Relaxed structures: PdPtSi2S6

In PdPtSi2S6, every Si atom was replaced by Ge or Sn. Each began in the structure of PdPtSi2S6, and the atoms and the lattice relaxed within its symmetry.

PdPtGe2S6 (Cm), relaxed in rev-vdW-DF2 (VASP):
{"group": "Cm", "cell": {"a": 14.26, "b": 3.496, "c": 9.073, "beta": 107.97}, "sites": [["Ge", "2a", 0.0852, 0.5, 0.8106], ["Ge", "2a", 0.4167, 0, 0.1888], ["Pd", "2a", 0.1158, 0, 0.4752], ["Pt", "2a", 0.3825, 0.5, 0.5251], ["S", "2a", 0.0821, 0.5, 0.2942], ["S", "2a", 0.1279, 0, 0.9743], ["S", "2a", 0.1792, 0.5, 0.6508], ["S", "2a", 0.3222, 0, 0.3506], ["S", "2a", 0.3701, 0.5, 0.026], ["S", "2a", 0.4182, 0, 0.7042]]}

PdPtSn2S6 (Cm), relaxed in rev-vdW-DF2 (VASP):
{"group": "Cm", "cell": {"a": 14.864, "b": 3.613, "c": 9.214, "beta": 108.72}, "sites": [["Pd", "2a", 0.3784, 0.5, 0.5255], ["Pt", "2a", 0.1228, 0, 0.4742], ["S", "2a", 0.0883, 0.5, 0.3018], ["S", "2a", 0.1336, 0, 0.9978], ["S", "2a", 0.182, 0.5, 0.6418], ["S", "2a", 0.3167, 0, 0.3569], ["S", "2a", 0.3686, 0.5, 0.002], ["S", "2a", 0.4114, 0, 0.6994], ["Sn", "2a", 0.0851, 0.5, 0.8157], ["Sn", "2a", 0.4131, 0, 0.1848]]}

PdPtGe2S6 (Cm), held on the lattice of PdPtSi2S6, relaxed in r2SCAN+rVV10 (VASP):
{"group": "Cm", "cell": {"a": 14.037, "b": 3.419, "c": 9.125, "beta": 108.5}, "sites": [["Ge", "2a", 0.084, 0.5, 0.8122], ["Ge", "2a", 0.4179, 0, 0.1875], ["Pd", "2a", 0.1164, 0, 0.4787], ["Pt", "2a", 0.3821, 0.5, 0.5214], ["S", "2a", 0.084, 0.5, 0.2958], ["S", "2a", 0.1271, 0, 0.9749], ["S", "2a", 0.1789, 0.5, 0.6571], ["S", "2a", 0.3226, 0, 0.3447], ["S", "2a", 0.3707, 0.5, 0.0256], ["S", "2a", 0.4164, 0, 0.7021]]}

PdPtGe2S6 (Cm), held on the lattice of PdPtSi2S6, relaxed in rev-vdW-DF2 (VASP):
{"group": "Cm", "cell": {"a": 14.048, "b": 3.437, "c": 9.048, "beta": 108.35}, "sites": [["Ge", "2a", 0.085, 0.5, 0.8152], ["Ge", "2a", 0.4171, 0, 0.1843], ["Pd", "2a", 0.1168, 0, 0.4775], ["Pt", "2a", 0.3813, 0.5, 0.5227], ["S", "2a", 0.0848, 0.5, 0.2935], ["S", "2a", 0.1286, 0, 0.9816], ["S", "2a", 0.1808, 0.5, 0.6568], ["S", "2a", 0.3205, 0, 0.3445], ["S", "2a", 0.3695, 0.5, 0.0187], ["S", "2a", 0.4156, 0, 0.7051]]}
